Relaxed structures from a DFT study of interstitial H near the interface of pseudomorphic Si0.5Ge0.5 on Si(001)

They can include metastable forms and reference structures, such as a clean host or a free molecule. Learned potentials proposed many of the starting structures, and made any amorphous part.

A periodic cell (Ge60HSi180, charge +1), relaxed in HSE06:
241
Lattice="12.174 0 0 0 12.174 0 0 0 33.1968" pbc="T T T"
Ge 7.907 0.599 0.696
Si 11.59 1.821 0.68
Si 3.043 3.023 0.737
Si 6.67 4.27 0.677
Ge 10.342 5.474 0.673
Ge 1.832 6.672 0.722
Si 5.463 7.971 0.693
Ge 9.115 9.166 0.708
Ge 0.627 10.313 0.707
Si 4.267 11.575 0.732
Ge 0.024 0.024 2.116
Si 3.651 1.209 2.115
Ge 7.247 2.456 2.112
Ge 10.996 3.63 2.103
Si 2.412 4.816 2.115
Ge 6.071 6.114 2.055
Ge 9.786 7.32 2.135
Si 1.228 8.498 2.129
Si 4.892 9.767 2.099
Si 8.477 10.965 2.131
Si 1.864 0.616 3.515
Si 5.442 1.791 3.519
Ge 9.125 3.043 3.523
Si 0.626 4.258 3.522
Ge 4.228 5.476 3.501
Ge 7.897 6.731 3.528
Si 11.638 7.879 3.52
Ge 3.057 9.152 3.51
Si 6.68 10.365 3.512
Ge 10.316 11.558 3.51
Ge 1.223 2.428 4.943
Ge 4.861 3.618 4.942
Si 0.024 6.064 4.887
Si 3.646 7.306 4.9
Si 7.283 8.566 4.895
Ge 10.993 9.7 4.906
Si 2.467 11.007 4.903
Si 6.079 12.172 4.898
Ge 9.722 1.212 4.993
Ge 8.495 4.874 4.965
Si 7.845 0.616 6.325
Ge 10.395 5.476 6.345
Ge 1.844 6.659 6.31
Ge 5.473 7.902 6.287
Ge 9.121 9.088 6.319
Ge 0.645 10.421 6.331
Si 4.266 11.598 6.273
Si 11.575 1.814 6.373
Si 3.036 3.055 6.363
Si 6.685 4.216 6.351
Ge 3.657 1.214 7.74
Si 7.26 2.412 7.712
Si 10.993 3.624 7.72
Si 2.465 4.848 7.743
Ge 6.083 6.049 7.748
Ge 1.202 8.523 7.731
Ge 4.851 9.778 7.694
Ge 8.55 10.988 7.717
Si 0.008 0.039 7.781
Si 9.72 7.277 7.754
Si 5.485 1.863 9.14
Ge 9.13 3.01 9.069
Si 4.247 5.437 9.144
Si 7.923 6.69 9.117
Ge 6.701 10.367 9.143
Si 10.383 11.545 9.134
Si 1.82 0.618 9.153
Ge 0.632 4.234 9.151
Ge 11.527 7.9 9.175
Ge 3.035 9.15 9.173
Ge 9.74 1.179 10.543
Si 4.834 3.635 10.527
Ge 8.518 4.865 10.506
Si 10.915 9.751 10.545
Si 2.402 10.998 10.527
Ge 6.111 0.061 10.569
Si 1.268 2.41 10.563
Si 0.04 6.073 10.554
Ge 3.664 7.258 10.57
Ge 7.315 8.494 10.556
Si 3.054 3.04 11.947
Ge 6.67 4.213 11.942
Ge 10.376 5.485 11.934
Si 9.127 9.181 11.948
Ge 0.586 10.362 11.925
Ge 4.216 11.601 11.94
Si 7.939 0.616 12.001
Ge 11.607 1.801 11.961
Si 1.828 6.627 11.955
Si 5.494 7.876 11.958
Si 3.649 1.254 13.343
Si 2.434 4.835 13.348
Ge 9.696 7.336 13.349
Ge 1.226 8.479 13.321
Ge 4.888 9.721 13.325
Si 8.566 10.977 13.345
Si 7.338 2.418 13.368
Ge 10.962 3.649 13.402
Ge 6.059 6.067 13.399
Si 12.16 12.148 13.379
Ge 1.831 0.612 14.735
Si 10.359 11.553 14.748
Ge 5.484 1.828 14.763
Si 9.102 3.059 14.77
Si 0.642 4.267 14.752
Si 4.213 5.431 14.773
Si 7.913 6.651 14.773
Ge 11.553 7.936 14.782
Ge 3.067 9.069 14.781
Ge 6.738 10.372 14.751
Ge 9.729 1.215 16.152
Ge 1.222 2.46 16.186
Si 4.866 3.661 16.169
Si 8.519 4.858 16.158
Ge 0.016 6.063 16.183
Si 3.643 7.223 16.167
Ge 7.322 8.484 16.168
Si 10.966 9.777 16.162
Ge 2.444 10.945 16.193
Si 6.087 12.17 16.176
Si 7.882 0.6 17.549
Si 6.694 4.258 17.524
Si 10.327 5.446 17.549
Si 5.455 7.844 17.519
Si 9.183 9.108 17.53
Si 11.556 1.829 17.572
Si 3.08 3.052 17.566
Si 1.849 6.689 17.578
Si 0.585 10.35 17.568
Si 4.297 11.572 17.563
Si 12.168 0.005 18.924
Si 3.652 1.214 18.925
Si 7.311 2.441 18.907
Si 10.949 3.647 18.927
Si 2.445 4.864 18.934
Si 6.09 6.064 18.917
Si 9.762 7.287 18.908
Si 1.215 8.522 18.918
Si 4.823 9.676 18.852
Si 8.584 10.949 18.863
Si 6.801 10.023 20.051
Si 1.819 0.622 20.282
Si 5.454 1.919 20.264
Si 9.127 3.038 20.282
Si 0.607 4.261 20.281
Si 4.258 5.499 20.288
Si 7.934 6.655 20.261
Si 11.575 7.897 20.282
Si 3.034 9.136 20.289
Si 10.353 11.56 20.296
H 6.322 11.265 20.916
Si 9.741 1.221 21.64
Si 1.211 2.442 21.646
Si 8.53 4.854 21.65
Si 0.005 6.082 21.649
Si 3.643 7.315 21.647
Si 10.966 9.728 21.638
Si 2.425 10.972 21.635
Si 4.855 3.703 21.673
Si 7.334 8.439 21.677
Si 5.985 0.311 21.874
Si 11.562 1.831 23.009
Si 3.028 3.059 23.013
Si 6.699 4.279 23.017
Si 10.351 5.481 23.008
Si 1.823 6.701 23.011
Si 5.464 7.916 23.01
Si 9.148 9.134 23.01
Si 0.608 10.352 23.006
Si 7.962 0.646 23.069
Si 4.193 11.58 23.069
Si 12.167 0.005 24.366
Si 3.623 1.254 24.405
Si 7.306 2.473 24.404
Si 10.956 3.659 24.371
Si 2.429 4.882 24.376
Si 6.086 6.1 24.38
Si 9.742 7.305 24.373
Si 1.215 8.528 24.367
Si 4.876 9.743 24.378
Si 8.517 10.947 24.383
Si 1.801 0.622 25.747
Si 5.474 1.837 25.742
Si 0.604 4.272 25.733
Si 4.258 5.483 25.732
Si 7.915 6.704 25.735
Si 11.565 7.922 25.732
Si 3.039 9.136 25.726
Si 6.692 10.352 25.742
Si 10.347 11.57 25.733
Si 9.142 3.061 25.75
Si 6.083 0.007 27.093
Si 9.738 1.222 27.096
Si 1.207 2.453 27.099
Si 4.868 3.662 27.098
Si 8.522 4.882 27.102
Si 12.17 6.097 27.094
Si 3.647 7.31 27.086
Si 7.303 8.524 27.095
Si 10.953 9.745 27.093
Si 2.433 10.965 27.084
Si 1.824 6.706 28.45
Si 5.472 7.911 28.443
Si 0.61 10.357 28.444
Si 4.255 11.571 28.446
Si 7.908 0.614 28.45
Si 11.563 1.834 28.456
Si 3.041 3.053 28.451
Si 6.695 4.263 28.456
Si 10.348 5.488 28.457
Si 9.126 9.139 28.454
Si 0.012 0.008 29.807
Si 3.648 1.223 29.805
Si 7.298 2.433 29.815
Si 10.956 3.658 29.814
Si 2.438 4.881 29.808
Si 6.078 6.088 29.808
Si 9.729 7.311 29.811
Si 1.217 8.537 29.805
Si 4.866 9.739 29.794
Si 8.517 10.966 29.811
Si 1.837 0.609 31.177
Si 5.463 1.831 31.172
Si 9.129 3.041 31.166
Si 0.619 4.258 31.163
Si 4.258 5.484 31.178
Si 7.897 6.7 31.166
Si 11.561 7.924 31.153
Si 3.048 9.137 31.162
Si 6.682 10.352 31.157
Si 10.356 11.577 31.154
Si 9.767 1.224 32.522
Si 1.237 2.438 32.536
Si 4.843 3.65 32.542
Si 8.482 4.858 32.509
Si 0.005 6.095 32.49
Si 3.668 7.323 32.526
Si 7.276 8.528 32.516
Si 10.955 9.751 32.502
Si 2.474 10.961 32.533
Si 6.054 12.167 32.517

A periodic cell (Ge60HSi180, charge +1), relaxed in HSE06:
241
Lattice="12.174 0 0 0 12.174 0 0 0 33.1968" pbc="T T T"
Ge 7.907 0.599 0.697
Si 11.59 1.821 0.68
Si 3.043 3.023 0.737
Si 6.67 4.27 0.677
Ge 10.342 5.474 0.673
Ge 1.832 6.672 0.722
Si 5.463 7.971 0.693
Ge 9.115 9.166 0.709
Ge 0.627 10.313 0.707
Si 4.267 11.575 0.732
Ge 0.024 0.024 2.116
Si 3.651 1.209 2.115
Ge 7.247 2.456 2.112
Ge 10.996 3.63 2.103
Si 2.412 4.816 2.116
Ge 6.071 6.114 2.056
Ge 9.786 7.32 2.135
Si 1.228 8.498 2.129
Si 4.892 9.767 2.1
Si 8.477 10.965 2.131
Si 1.864 0.616 3.516
Si 5.442 1.791 3.519
Ge 9.125 3.043 3.523
Si 0.626 4.258 3.522
Ge 4.228 5.476 3.501
Ge 7.897 6.732 3.529
Si 11.638 7.879 3.521
Ge 3.057 9.152 3.511
Si 6.68 10.365 3.512
Ge 10.316 11.558 3.51
Ge 1.223 2.428 4.943
Ge 4.861 3.618 4.943
Si 0.024 6.064 4.887
Si 3.646 7.306 4.9
Si 7.283 8.566 4.895
Ge 10.993 9.7 4.906
Si 2.467 11.007 4.904
Si 6.079 12.172 4.898
Ge 9.722 1.212 4.993
Ge 8.495 4.874 4.965
Si 7.845 0.616 6.325
Ge 10.395 5.476 6.345
Ge 1.844 6.659 6.31
Ge 5.473 7.902 6.287
Ge 9.121 9.088 6.32
Ge 0.645 10.421 6.331
Si 4.266 11.598 6.273
Si 11.575 1.814 6.373
Si 3.036 3.055 6.363
Si 6.685 4.216 6.352
Ge 3.657 1.214 7.74
Si 7.26 2.412 7.712
Si 10.993 3.624 7.721
Si 2.465 4.848 7.743
Ge 6.083 6.049 7.748
Ge 1.202 8.523 7.732
Ge 4.851 9.778 7.694
Ge 8.55 10.988 7.718
Si 0.008 0.039 7.781
Si 9.72 7.277 7.754
Si 5.485 1.863 9.14
Ge 9.13 3.01 9.069
Si 4.247 5.437 9.144
Si 7.923 6.69 9.117
Ge 6.701 10.367 9.143
Si 10.383 11.545 9.134
Si 1.82 0.618 9.153
Ge 0.632 4.234 9.151
Ge 11.527 7.9 9.175
Ge 3.035 9.15 9.173
Ge 9.74 1.179 10.543
Si 4.834 3.635 10.528
Ge 8.518 4.865 10.507
Si 10.915 9.751 10.545
Si 2.402 10.998 10.527
Ge 6.111 0.061 10.569
Si 1.268 2.41 10.564
Si 0.04 6.073 10.554
Ge 3.664 7.258 10.57
Ge 7.315 8.494 10.556
Si 3.054 3.04 11.947
Ge 6.67 4.213 11.942
Ge 10.376 5.485 11.934
Si 9.127 9.181 11.948
Ge 0.586 10.362 11.926
Ge 4.216 11.601 11.94
Si 7.939 0.616 12.002
Ge 11.607 1.801 11.962
Si 1.828 6.627 11.955
Si 5.494 7.875 11.958
Si 3.649 1.254 13.343
Si 2.434 4.835 13.348
Ge 9.696 7.336 13.349
Ge 1.226 8.479 13.321
Ge 4.888 9.721 13.325
Si 8.566 10.977 13.346
Si 7.338 2.418 13.368
Ge 10.962 3.649 13.402
Ge 6.059 6.067 13.399
Si 12.16 12.148 13.379
Ge 1.831 0.612 14.735
Si 10.359 11.553 14.748
Ge 5.484 1.828 14.763
Si 9.102 3.059 14.77
Si 0.642 4.267 14.752
Si 4.213 5.431 14.773
Si 7.913 6.651 14.773
Ge 11.553 7.936 14.782
Ge 3.067 9.069 14.782
Ge 6.738 10.372 14.752
Ge 9.729 1.215 16.152
Ge 1.222 2.46 16.186
Si 4.866 3.661 16.169
Si 8.519 4.858 16.159
Ge 0.016 6.063 16.183
Si 3.643 7.223 16.167
Ge 7.322 8.484 16.168
Si 10.966 9.777 16.162
Ge 2.444 10.945 16.194
Si 6.087 12.17 16.176
Si 7.882 0.6 17.55
Si 6.694 4.258 17.525
Si 10.327 5.446 17.549
Si 5.455 7.844 17.519
Si 9.183 9.108 17.53
Si 11.556 1.829 17.572
Si 3.08 3.052 17.566
Si 1.849 6.689 17.578
Si 0.585 10.35 17.568
Si 4.297 11.572 17.563
Si 12.168 0.005 18.924
Si 3.652 1.214 18.925
Si 7.311 2.441 18.907
Si 10.949 3.647 18.928
Si 2.445 4.864 18.934
Si 6.09 6.064 18.917
Si 9.762 7.287 18.908
Si 1.215 8.522 18.918
Si 4.823 9.676 18.852
Si 8.584 10.949 18.863
Si 6.801 10.023 20.051
Si 1.819 0.622 20.282
Si 5.454 1.919 20.264
Si 9.127 3.038 20.282
Si 0.607 4.262 20.281
Si 4.258 5.499 20.288
Si 7.934 6.655 20.261
Si 11.575 7.897 20.283
Si 3.034 9.136 20.29
Si 10.353 11.56 20.296
H 6.321 11.265 20.917
Si 9.741 1.221 21.64
Si 1.211 2.442 21.646
Si 0.005 6.082 21.649
Si 3.643 7.315 21.647
Si 10.966 9.728 21.639
Si 2.425 10.972 21.636
Si 4.855 3.703 21.673
Si 8.53 4.854 21.65
Si 7.334 8.439 21.678
Si 5.985 0.311 21.874
Si 11.562 1.831 23.009
Si 3.028 3.059 23.014
Si 6.699 4.28 23.017
Si 10.351 5.481 23.008
Si 1.823 6.701 23.011
Si 5.464 7.916 23.01
Si 9.148 9.134 23.01
Si 0.608 10.352 23.006
Si 7.962 0.646 23.069
Si 4.193 11.58 23.069
Si 12.167 0.005 24.366
Si 3.623 1.255 24.405
Si 7.306 2.473 24.404
Si 10.956 3.659 24.372
Si 2.429 4.882 24.376
Si 6.086 6.1 24.38
Si 9.742 7.305 24.373
Si 1.215 8.528 24.367
Si 4.876 9.743 24.378
Si 8.517 10.947 24.383
Si 1.801 0.622 25.747
Si 5.474 1.837 25.742
Si 0.604 4.272 25.733
Si 4.258 5.483 25.732
Si 7.915 6.704 25.735
Si 11.565 7.922 25.732
Si 3.039 9.136 25.726
Si 6.692 10.352 25.742
Si 10.347 11.57 25.733
Si 9.142 3.061 25.75
Si 6.083 0.007 27.093
Si 9.737 1.222 27.096
Si 1.207 2.453 27.1
Si 4.868 3.662 27.098
Si 8.522 4.882 27.103
Si 12.17 6.097 27.094
Si 3.647 7.31 27.086
Si 7.303 8.524 27.096
Si 10.953 9.745 27.094
Si 2.433 10.965 27.085
Si 1.824 6.706 28.45
Si 5.472 7.911 28.444
Si 0.61 10.358 28.444
Si 4.255 11.571 28.446
Si 7.908 0.614 28.451
Si 11.563 1.834 28.456
Si 3.041 3.053 28.451
Si 6.695 4.263 28.456
Si 10.348 5.488 28.457
Si 9.126 9.139 28.454
Si 0.012 0.008 29.808
Si 3.648 1.223 29.805
Si 7.297 2.433 29.815
Si 10.956 3.658 29.814
Si 2.438 4.881 29.808
Si 6.078 6.088 29.808
Si 9.729 7.311 29.811
Si 1.217 8.537 29.805
Si 4.866 9.739 29.794
Si 8.517 10.966 29.811
Si 1.837 0.609 31.177
Si 5.463 1.831 31.173
Si 9.128 3.041 31.166
Si 0.619 4.258 31.163
Si 4.258 5.484 31.178
Si 7.897 6.7 31.166
Si 11.561 7.924 31.153
Si 3.048 9.137 31.162
Si 6.682 10.352 31.157
Si 10.355 11.577 31.154
Si 9.767 1.224 32.523
Si 1.237 2.438 32.536
Si 4.843 3.65 32.542
Si 8.482 4.858 32.509
Si 0.005 6.095 32.49
Si 3.668 7.323 32.526
Si 7.276 8.528 32.517
Si 10.955 9.751 32.502
Si 2.474 10.961 32.533
Si 6.054 12.167 32.518

A periodic cell (Ge60HSi180, net moment 1 μB), relaxed in HSE06:
241
Lattice="12.174 0 0 0 12.174 0 0 0 33.1968" pbc="T T T"
Ge 7.906 0.601 0.694
Si 11.589 1.823 0.677
Si 3.042 3.026 0.735
Si 6.667 4.272 0.675
Ge 10.341 5.477 0.671
Ge 1.831 6.674 0.721
Si 5.462 7.974 0.691
Ge 9.114 9.169 0.706
Ge 0.627 10.317 0.706
Si 4.266 11.578 0.729
Ge 0.024 0.026 2.115
Si 3.651 1.211 2.113
Ge 7.245 2.458 2.11
Ge 10.995 3.632 2.101
Si 2.411 4.818 2.114
Ge 6.07 6.117 2.054
Ge 9.785 7.322 2.133
Si 1.227 8.5 2.128
Si 4.891 9.77 2.098
Si 8.476 10.967 2.13
Si 1.864 0.617 3.515
Si 5.441 1.791 3.518
Ge 9.125 3.043 3.522
Si 0.625 4.259 3.521
Ge 4.227 5.477 3.501
Ge 7.896 6.732 3.528
Si 11.637 7.88 3.52
Ge 3.057 9.152 3.51
Si 6.68 10.366 3.511
Ge 10.316 11.558 3.509
Ge 1.223 2.428 4.943
Ge 4.861 3.618 4.942
Si 0.024 6.064 4.886
Si 3.646 7.306 4.9
Si 7.283 8.566 4.895
Ge 10.993 9.7 4.905
Si 2.467 11.007 4.903
Si 6.078 12.172 4.898
Ge 9.721 1.212 4.992
Ge 8.495 4.874 4.964
Si 7.845 0.614 6.325
Ge 10.396 5.475 6.345
Ge 1.844 6.658 6.311
Ge 5.474 7.901 6.288
Ge 9.121 9.087 6.32
Ge 0.646 10.419 6.331
Si 4.267 11.596 6.274
Si 11.576 1.812 6.373
Si 3.037 3.054 6.364
Si 6.686 4.214 6.351
Ge 3.658 1.212 7.741
Si 7.261 2.409 7.713
Si 10.994 3.621 7.721
Si 2.466 4.846 7.744
Ge 6.085 6.046 7.748
Ge 1.203 8.521 7.734
Ge 4.852 9.776 7.696
Ge 8.551 10.986 7.719
Si 0.007 0.036 7.782
Si 9.72 7.275 7.755
Si 5.486 1.859 9.141
Ge 9.131 3.007 9.071
Si 4.25 5.433 9.144
Si 7.924 6.686 9.119
Ge 6.702 10.364 9.146
Si 10.383 11.542 9.136
Si 1.82 0.613 9.154
Ge 0.633 4.23 9.152
Ge 11.528 7.897 9.177
Ge 3.037 9.146 9.175
Ge 9.741 1.175 10.546
Si 4.836 3.631 10.529
Ge 8.519 4.861 10.509
Si 10.917 9.748 10.547
Si 2.404 10.994 10.529
Ge 6.112 0.058 10.573
Si 1.268 2.405 10.563
Si 0.041 6.068 10.555
Ge 3.668 7.252 10.571
Ge 7.317 8.49 10.559
Si 3.055 3.031 11.946
Ge 6.671 4.207 11.946
Ge 10.378 5.48 11.937
Ge 0.589 10.357 11.928
Ge 4.218 11.595 11.945
Si 7.941 0.611 12.006
Ge 11.609 1.796 11.965
Si 1.833 6.62 11.953
Si 5.496 7.871 11.962
Si 9.129 9.177 11.952
Si 3.651 1.248 13.348
Si 2.435 4.824 13.346
Ge 1.235 8.47 13.318
Ge 4.892 9.716 13.331
Si 7.338 2.413 13.373
Ge 10.963 3.644 13.407
Ge 6.061 6.061 13.402
Ge 9.698 7.33 13.353
Si 8.568 10.972 13.35
Si 12.163 12.144 13.383
Ge 1.834 0.605 14.741
Ge 5.486 1.819 14.77
Si 9.103 3.053 14.775
Si 0.645 4.26 14.756
Si 4.211 5.419 14.771
Si 7.914 6.647 14.778
Ge 11.563 7.927 14.777
Ge 3.07 9.061 14.786
Ge 6.742 10.365 14.758
Si 10.363 11.547 14.751
Ge 9.727 1.207 16.157
Ge 1.225 2.454 16.192
Si 4.867 3.655 16.174
Si 8.518 4.853 16.164
Ge 0.017 6.056 16.187
Si 3.648 7.21 16.164
Ge 7.323 8.477 16.178
Si 10.975 9.765 16.156
Ge 2.451 10.938 16.2
Si 6.09 12.163 16.186
Si 6.693 4.253 17.533
Si 5.449 7.84 17.521
Si 9.193 9.106 17.526
Si 7.886 0.589 17.561
Si 11.556 1.822 17.576
Si 3.083 3.048 17.574
Si 10.327 5.443 17.553
Si 1.852 6.686 17.579
Si 0.587 10.345 17.568
Si 4.3 11.564 17.574
Si 3.662 1.211 18.932
Si 7.304 2.43 18.911
Si 10.948 3.64 18.931
Si 2.447 4.864 18.938
Si 6.09 6.064 18.92
Si 9.758 7.285 18.909
Si 1.22 8.52 18.92
Si 4.836 9.664 18.852
Si 8.582 10.924 18.859
Si 12.167 12.173 18.93
Si 6.81 9.993 20.027
Si 1.821 0.622 20.283
Si 5.453 1.921 20.28
Si 9.127 3.021 20.284
Si 0.607 4.26 20.282
Si 4.257 5.51 20.294
Si 7.935 6.647 20.267
Si 11.574 7.895 20.28
Si 3.039 9.148 20.286
Si 10.345 11.554 20.292
H 6.373 11.258 20.951
Si 9.734 1.207 21.645
Si 1.21 2.443 21.648
Si 8.531 4.84 21.645
Si 0.004 6.082 21.648
Si 3.643 7.33 21.646
Si 10.962 9.727 21.638
Si 2.43 10.976 21.64
Si 4.855 3.706 21.665
Si 7.336 8.431 21.657
Si 5.973 0.345 21.901
Si 11.556 1.833 23.006
Si 3.032 3.059 23.012
Si 6.698 4.277 23.014
Si 10.348 5.48 23.004
Si 1.824 6.707 23.007
Si 5.471 7.925 23.004
Si 9.136 9.136 23.002
Si 0.606 10.357 23.002
Si 7.946 0.665 23.076
Si 4.194 11.6 23.072
Si 12.164 0.009 24.366
Si 3.615 1.254 24.407
Si 7.313 2.48 24.408
Si 10.953 3.661 24.371
Si 2.429 4.884 24.37
Si 6.086 6.104 24.369
Si 9.738 7.31 24.365
Si 1.213 8.534 24.363
Si 4.872 9.752 24.366
Si 8.513 10.956 24.37
Si 5.472 1.842 25.734
Si 0.602 4.278 25.73
Si 4.259 5.487 25.725
Si 7.913 6.71 25.729
Si 11.561 7.928 25.726
Si 3.04 9.143 25.72
Si 6.689 10.359 25.731
Si 10.339 11.576 25.727
Si 1.793 0.635 25.751
Si 9.139 3.077 25.757
Si 6.08 0.014 27.087
Si 9.735 1.23 27.093
Si 1.198 2.461 27.103
Si 4.867 3.665 27.093
Si 8.524 4.896 27.107
Si 12.168 6.104 27.09
Si 3.646 7.316 27.079
Si 7.301 8.533 27.087
Si 10.95 9.752 27.088
Si 2.429 10.971 27.079
Si 7.904 0.62 28.445
Si 3.039 3.059 28.447
Si 1.823 6.712 28.445
Si 5.471 7.917 28.437
Si 9.123 9.145 28.448
Si 0.608 10.363 28.439
Si 4.253 11.576 28.439
Si 11.556 1.842 28.458
Si 6.693 4.27 28.452
Si 10.348 5.499 28.459
Si 0.009 0.014 29.805
Si 3.646 1.228 29.8
Si 7.295 2.439 29.811
Si 10.951 3.666 29.814
Si 2.435 4.887 29.805
Si 6.075 6.094 29.804
Si 9.729 7.321 29.811
Si 1.215 8.542 29.801
Si 4.864 9.744 29.788
Si 8.515 10.972 29.806
Si 1.835 0.613 31.174
Si 5.461 1.835 31.168
Si 9.124 3.047 31.165
Si 0.617 4.263 31.161
Si 4.256 5.489 31.175
Si 7.895 6.706 31.163
Si 11.561 7.931 31.153
Si 3.047 9.142 31.158
Si 6.68 10.357 31.152
Si 10.354 11.582 31.151
Si 9.765 1.228 32.52
Si 1.235 2.442 32.533
Si 4.841 3.654 32.539
Si 8.479 4.863 32.508
Si 0.004 6.099 32.488
Si 3.666 7.327 32.524
Si 7.274 8.532 32.514
Si 10.954 9.757 32.501
Si 2.473 10.965 32.53
Si 6.052 12.171 32.514
